Relaxed structures from a DFT study of N on Se's site beside a vacancy of Se in the same plane in free-standing monolayer 2H-MoSe2

They can include metastable forms and reference structures, such as a clean host or a free molecule. Learned potentials proposed many of the starting structures, and made any amorphous part.

A slab (Mo36NSe70, charge -1), relaxed in rev-vdW-DF2:
107
Lattice="19.8217 0 0 -9.9108 17.1661 0 0 0 19" pbc="T T F"
Se -0.009 1.879 7.616
Se -1.662 4.734 7.798
Se 3.315 1.912 7.921
Se 16.53 1.911 7.891
Se 1.63 4.79 7.889
Se 14.875 4.793 7.949
Se -3.315 7.61 7.939
Se 0.009 7.611 7.93
Se -8.264 16.199 7.943
Se 8.262 16.205 7.948
Se 6.61 1.915 8.006
Se 9.915 1.916 8.026
Se 13.223 1.915 7.996
Se 4.945 4.782 8
Se 8.256 4.774 8.039
Se 11.565 4.776 8.024
Se 3.301 7.623 8.011
Se 6.601 7.63 8.044
Se 9.905 7.629 8.046
Se 13.208 7.631 8.015
Se -4.959 10.485 8.01
Se -1.649 10.496 7.989
Se 1.658 10.484 8.014
Se 4.956 10.486 8.042
Se 8.253 10.485 8.045
Se 11.559 10.487 8.033
Se -6.607 13.345 8.006
Se 3.31 13.349 8.031
Se 6.609 13.35 8.025
Se 9.907 13.339 8.008
Se -3.3 13.351 8.008
Se 0.009 13.354 8.017
Se -4.944 16.208 7.98
Se -1.643 16.217 8.015
Se 1.66 16.216 8.021
Se 4.96 16.212 7.992
Mo -1.487 2.823 9.447
Mo -0.001 0.152 9.532
Mo 1.512 2.814 9.476
Mo -3.196 5.684 9.545
Mo -0.107 5.66 9.519
Mo 3.286 0.013 9.61
Mo 16.551 0.035 9.616
Mo 4.922 2.866 9.647
Mo 14.922 2.898 9.61
Mo 3.252 5.694 9.648
Mo -1.651 8.542 9.613
Mo 6.598 0.004 9.671
Mo 9.918 0.005 9.691
Mo 13.24 0.013 9.675
Mo 8.252 2.86 9.697
Mo 11.584 2.866 9.687
Mo 6.585 5.715 9.703
Mo 9.917 5.719 9.711
Mo 13.245 5.723 9.672
Mo -4.934 8.559 9.665
Mo 1.628 8.55 9.661
Mo 4.937 8.57 9.707
Mo 8.253 8.581 9.72
Mo 11.57 8.581 9.706
Mo -6.602 11.445 9.69
Mo -3.3 11.435 9.672
Mo 0 11.433 9.677
Mo 3.297 11.437 9.703
Mo 9.911 11.45 9.703
Mo 6.606 11.452 9.712
Mo -4.959 14.313 9.67
Mo -1.65 14.305 9.683
Mo 1.657 14.309 9.694
Mo 4.967 14.323 9.69
Mo 8.275 14.33 9.668
Mo 11.553 14.318 9.658
N -0.034 1.967 10.438
Se 3.156 1.939 11.246
Se 16.701 2.031 11.213
Se 1.453 4.655 11.229
Se 6.56 1.911 11.343
Se 13.294 1.938 11.322
Se 4.885 4.747 11.34
Se 15.012 4.774 11.281
Se -3.232 7.526 11.291
Se -0.065 7.494 11.271
Se 3.251 7.579 11.346
Se -1.651 10.437 11.319
Se -4.936 10.466 11.347
Se -3.31 13.348 11.344
Se -6.617 13.378 11.345
Se -4.997 16.24 11.321
Se -8.321 16.309 11.269
Se 5.013 16.265 11.332
Se 8.325 16.326 11.281
Se 9.923 1.913 11.361
Se 8.247 4.761 11.373
Se 11.605 4.766 11.363
Se 6.586 7.617 11.383
Se 9.919 7.626 11.384
Se 13.25 7.617 11.356
Se 1.629 10.45 11.351
Se 4.944 10.485 11.378
Se 8.26 10.5 11.384
Se 11.573 10.498 11.372
Se -0.002 13.341 11.354
Se 3.313 13.361 11.365
Se 6.629 13.391 11.362
Se 9.917 13.388 11.351
Se -1.662 16.218 11.351
Se 1.675 16.228 11.356

A slab (Mo36NSe70, charge -2, net moment 1 μB), relaxed in rev-vdW-DF2:
107
Lattice="19.8217 0 0 -9.9108 17.1661 0 0 0 19" pbc="T T F"
Se 0.027 1.864 7.596
Se -1.65 4.732 7.798
Se 3.311 1.916 7.939
Se 16.514 1.89 7.874
Se 1.618 4.778 7.923
Se 0.014 7.647 7.921
Se -8.259 16.188 7.948
Se 6.608 1.916 8.03
Se 9.914 1.916 8.049
Se 13.224 1.914 8.013
Se 4.939 4.78 8.025
Se 11.568 4.771 8.045
Se 14.888 4.789 7.966
Se -3.308 7.615 7.954
Se 3.297 7.62 8.03
Se 13.215 7.623 8.034
Se -4.953 10.483 8.024
Se -1.648 10.514 7.996
Se 1.66 10.494 8.029
Se -6.602 13.34 8.017
Se 6.602 13.341 8.038
Se 9.907 13.328 8.019
Se -3.299 13.36 8.022
Se 0.009 13.363 8.032
Se 3.307 13.35 8.048
Se -4.944 16.211 7.996
Se -1.644 16.222 8.035
Se 1.657 16.219 8.039
Se 4.954 16.206 8.005
Se 8.261 16.191 7.95
Se 8.254 4.772 8.065
Se 6.599 7.625 8.069
Se 9.908 7.622 8.07
Se 4.952 10.482 8.061
Se 8.252 10.477 8.065
Se 11.563 10.478 8.051
Mo -1.526 2.785 9.411
Mo -0.003 0.149 9.523
Mo 1.497 2.78 9.498
Mo -0.136 5.736 9.518
Mo 3.285 0.014 9.622
Mo 16.544 0.039 9.619
Mo 14.936 2.881 9.622
Mo -3.17 5.683 9.558
Mo -1.641 8.566 9.619
Mo 6.595 0.004 9.692
Mo 9.917 0.006 9.712
Mo 13.239 0.01 9.69
Mo 4.92 2.864 9.672
Mo 8.252 2.857 9.721
Mo 11.587 2.862 9.707
Mo 3.245 5.695 9.668
Mo 6.582 5.712 9.728
Mo 9.92 5.713 9.735
Mo 13.252 5.715 9.688
Mo -4.928 8.558 9.678
Mo 1.622 8.562 9.674
Mo 4.931 8.57 9.728
Mo 8.254 8.575 9.742
Mo 11.577 8.574 9.725
Mo -6.596 11.441 9.704
Mo -3.297 11.445 9.684
Mo -0.001 11.444 9.69
Mo 3.296 11.441 9.72
Mo 6.603 11.448 9.729
Mo 9.913 11.442 9.718
Mo -4.959 14.314 9.685
Mo -1.651 14.31 9.7
Mo 1.656 14.312 9.712
Mo 4.965 14.321 9.705
Mo 8.271 14.315 9.675
Mo 11.555 14.305 9.666
N -0.046 1.928 10.432
Se 16.711 2.029 11.242
Se 1.415 4.663 11.22
Se 3.152 1.936 11.269
Se 13.305 1.936 11.336
Se 15.036 4.765 11.289
Se -3.214 7.529 11.301
Se -0.075 7.524 11.302
Se -1.651 10.449 11.332
Se -5.005 16.239 11.337
Se -8.331 16.302 11.271
Se 5.019 16.267 11.344
Se 8.324 16.323 11.277
Se 6.557 1.909 11.366
Se 9.926 1.912 11.383
Se 4.875 4.745 11.362
Se 8.246 4.759 11.397
Se 11.614 4.761 11.384
Se 3.239 7.58 11.362
Se 6.582 7.615 11.404
Se 9.924 7.622 11.404
Se 13.262 7.609 11.371
Se -4.929 10.465 11.359
Se 1.626 10.457 11.366
Se 4.941 10.485 11.397
Se 8.261 10.497 11.401
Se 11.579 10.493 11.386
Se -0.003 13.347 11.371
Se -6.616 13.375 11.358
Se -3.311 13.353 11.36
Se 3.312 13.364 11.382
Se 6.628 13.39 11.376
Se 9.916 13.383 11.36
Se -1.664 16.219 11.371
Se 1.677 16.23 11.375
